Crystal record: CsInC2S6 (R-3)

This crystal was built from CsAlC2O6 (R-3; itself a constructed crystal) by replacing O by S, then replacing Al by In.

How was it computed?
r2SCAN: meta-GGA DFT (our DFT code), gave the structure
HSE06: hybrid DFT (our DFT code), at the r2SCAN geometry
PBEsol: plane-wave DFT (our DFT code), relaxed for itself

Computing times, on virtual CPUs of a shared AMD EPYC server
Method | k-points | One run
r2SCAN (our DFT code) | 5×5×5 | 50 s on 1 CPU
PBEsol (our DFT code) | 5×5×5 | 27 s on 1 CPU
mBJ (VASP) | 5×5×5 | not given
TASK (VASP) | 5×5×5 | not given
HSE12s (VASP) | 3×3×3 | not given
HSE06 (our DFT code) | 3×3×3 | 53 s on 1 CPU
One run is the wall time to compute the 10-atom cell from scratch, at fixed geometry with those k-points, plus any analysis of its bands, orbitals and charges, which differs between methods.

The formation energy's elemental references include diamond-cubic C and the S8 molecule.

Where are the atoms?
The crystal is trigonal (R-3). Its primitive cell in POSCAR format:
CsInC2S6
1.0
5.962 0 0
-2.981 -5.1632 0
0 3.4421 -8.7293
C S In Cs
2 6 1 1
Direct
0.2233 0.4466 0.6699
0.7767 0.5534 0.3301
0.2119 0.7297 0.6744
0.7881 0.2703 0.3256
0.9447 0.1565 0.6744
0.0553 0.8435 0.3256
0.5179 0.4625 0.6744
0.4821 0.5375 0.3256
0.5 0 0.5
0 0 0

What is known of its stability?
At 0 K, r2SCAN finds no imaginary vibration at the zone centre, though PBEsol in the program VASP finds a vibration that is very soft or unstable.

What does the calculation predict?
Property | Method and value
Band gap (eV) | r2SCAN gives 1.02, HSE06 gives 1.61, PBEsol gives 0.84
Formation energy (eV/atom) | r2SCAN gives −0.278, PBEsol gives −0.178
Volume per atom (Å³) | r2SCAN gives 26.87, PBEsol gives 25.79
Mean static permittivity | r2SCAN gives 11.7
Bulk modulus (GPa) | PBEsol gives 24

In r2SCAN the gap is indirect; the valence edge is mainly S p; the conduction edge is mainly S p and C p.